Relaxed structures: F-43m YPtSb(100) on Fm-3m LiH(100)

2 cells of YPtSb(100) on 5 of LiH(100), with [001] along [01-3]; the film is strained by −3.9% and −3.9% in the plane and +4.1% along its normal. The learned potential PET-MAD placed the film on the substrate, for up to three pairs of terminations. DFT then relaxed up to 6 Å on each side of the interface, with the rest of the substrate held and the rest of the film rigid, and the same atoms of each slab alone.

The interface (45 H, 45 Li, 14 Pt, 14 Sb and 14 Y atoms), relaxed in r2SCAN+rVV10:
132
Lattice="2.822 5.6441 0 -5.6441 2.822 0 0 0 56" pbc="T T F"
H -1.411 1.412 7.619
H -4.233 4.234 7.619
H -1.411 4.234 7.619
H 1.411 4.234 7.619
H -1.411 7.056 7.619
Li -2.823 2.821 7.682
Li -0.001 2.821 7.682
Li -2.823 5.643 7.682
Li -0.001 5.643 7.682
Li 2.821 5.643 7.682
Li -1.413 1.412 9.602
H -5.643 2.823 9.606
H -2.821 2.823 9.606
H 0.001 2.823 9.606
Li -4.235 4.234 9.602
Li -1.413 4.234 9.602
Li 1.409 4.234 9.602
H -2.821 5.645 9.606
H 0.001 5.645 9.606
Li -1.413 7.056 9.602
Li 0 0 11.584
H -1.411 1.411 11.584
Li -2.822 2.822 11.584
Li 0 2.822 11.584
H -4.233 4.233 11.584
H -1.411 4.233 11.584
H 1.411 4.233 11.584
Li -2.822 5.644 11.584
Li 0 5.644 11.584
H -1.411 7.055 11.584
H 0 0 13.579
Li -1.411 1.411 13.579
H -2.822 2.822 13.579
H 0 2.822 13.579
Li -4.233 4.233 13.579
Li -1.411 4.233 13.579
Li 1.411 4.233 13.579
H -2.822 5.644 13.579
H 0 5.644 13.579
Li -1.411 7.055 13.579
Li 0 0 15.575
H -1.411 1.411 15.575
Li -2.822 2.822 15.575
Li 0 2.822 15.575
H -4.233 4.233 15.575
H -1.411 4.233 15.575
H 1.411 4.233 15.575
Li -2.822 5.644 15.575
Li 0 5.644 15.575
H -1.411 7.055 15.575
H 0 0 17.57
Li -1.411 1.411 17.57
H -2.822 2.822 17.57
H 0 2.822 17.57
Li -4.233 4.233 17.57
Li -1.411 4.233 17.57
Li 1.411 4.233 17.57
H -2.822 5.644 17.57
H 0 5.644 17.57
Li -1.411 7.055 17.57
H -1.409 1.414 19.546
Li -2.809 2.829 19.549
H -4.226 4.231 19.55
H 1.416 4.234 19.549
Li 2.819 5.641 19.545
Li -0.002 2.832 19.553
H -1.414 4.235 19.558
Li -2.818 5.64 19.55
Li 0.001 5.641 19.557
H -1.41 7.058 19.55
Li -1.38 1.44 21.515
H -5.593 2.82 21.531
H 0.024 2.81 21.522
Li -4.223 4.228 21.48
Li 1.409 4.188 21.538
H -0.033 5.663 21.511
Li -1.411 7.066 21.489
H -2.831 2.855 21.582
Li -1.424 4.252 21.587
H -2.836 5.618 21.583
H -1.319 1.404 23.338
H 1.331 4.25 23.387
Li 0.094 5.666 23.406
Li 2.696 5.637 23.483
H -1.395 7.047 23.48
Li -0.008 2.842 23.623
Li -2.564 2.788 23.66
H -1.351 4.261 23.667
Li -2.993 5.668 23.781
H -4.398 4.217 24.131
Pt -1.338 7.146 25.156
Y -4.857 3.824 26.571
Y -0.62 4.952 26.633
Sb -2.05 2.238 26.703
Sb -3.445 6.533 26.733
Pt -2.747 4.383 28.382
Pt 1.492 5.809 28.367
Sb -4.863 3.692 30.044
Y -2.042 2.27 30.072
Sb -0.622 5.089 30.051
Y -3.442 6.511 30.072
Pt 0.08 2.98 31.755
Pt -1.331 7.213 31.755
Sb -2.037 2.274 33.461
Y -4.858 3.685 33.462
Y -0.625 5.096 33.462
Sb -3.448 6.507 33.461
Pt -2.742 4.391 35.172
Pt 1.491 5.802 35.172
Y -2.036 2.274 36.879
Sb -4.859 3.685 36.878
Sb -0.626 5.096 36.878
Y -3.447 6.507 36.879
Pt 0.08 2.98 38.589
Pt -1.331 7.213 38.589
Sb -2.037 2.274 40.295
Y -4.858 3.685 40.296
Y -0.625 5.096 40.296
Sb -3.448 6.507 40.295
Pt -2.742 4.391 42.006
Pt 1.491 5.802 42.006
Y -2.031 2.276 43.694
Sb -4.856 3.687 43.691
Sb -0.621 5.099 43.691
Y -3.442 6.51 43.694
Pt 0.083 2.984 45.402
Pt -1.328 7.219 45.401
Sb -2.015 2.224 47.117
Y -4.933 3.662 47.112
Y -0.537 5.128 47.105
Sb -3.459 6.564 47.123
Pt -2.733 4.396 48.432

The strained slab of F-43m YPtSb(100) alone (14 Pt, 14 Sb and 14 Y atoms), relaxed in r2SCAN+rVV10:
42
Lattice="2.822 5.6441 0 -5.6441 2.822 0 0 0 38.4" pbc="T T F"
Pt -1.323 7.216 7.681
Sb -1.969 2.297 8.954
Y -4.884 3.791 8.989
Y -0.583 4.998 8.988
Sb -3.498 6.491 8.955
Pt -2.734 4.394 10.707
Pt 1.499 5.805 10.707
Y -2.036 2.275 12.379
Sb -4.852 3.696 12.378
Sb -0.614 5.093 12.378
Y -3.43 6.514 12.379
Pt 0.089 2.984 14.075
Pt -1.322 7.217 14.075
Sb -2.028 2.278 15.781
Y -4.849 3.689 15.782
Y -0.616 5.1 15.782
Sb -3.439 6.511 15.781
Pt -2.733 4.395 17.492
Pt 1.5 5.806 17.492
Y -2.027 2.278 19.199
Sb -4.85 3.689 19.198
Sb -0.617 5.1 19.198
Y -3.438 6.511 19.199
Pt 0.089 2.984 20.909
Pt -1.322 7.217 20.909
Sb -2.028 2.278 22.615
Y -4.849 3.689 22.616
Y -0.616 5.1 22.616
Sb -3.439 6.511 22.615
Pt -2.733 4.395 24.326
Pt 1.5 5.806 24.326
Y -2.022 2.28 26.014
Sb -4.847 3.691 26.011
Sb -0.612 5.103 26.011
Y -3.433 6.514 26.014
Pt 0.092 2.988 27.722
Pt -1.319 7.223 27.721
Sb -2.006 2.228 29.437
Y -4.924 3.666 29.432
Y -0.528 5.132 29.425
Sb -3.45 6.568 29.443
Pt -2.724 4.4 30.752
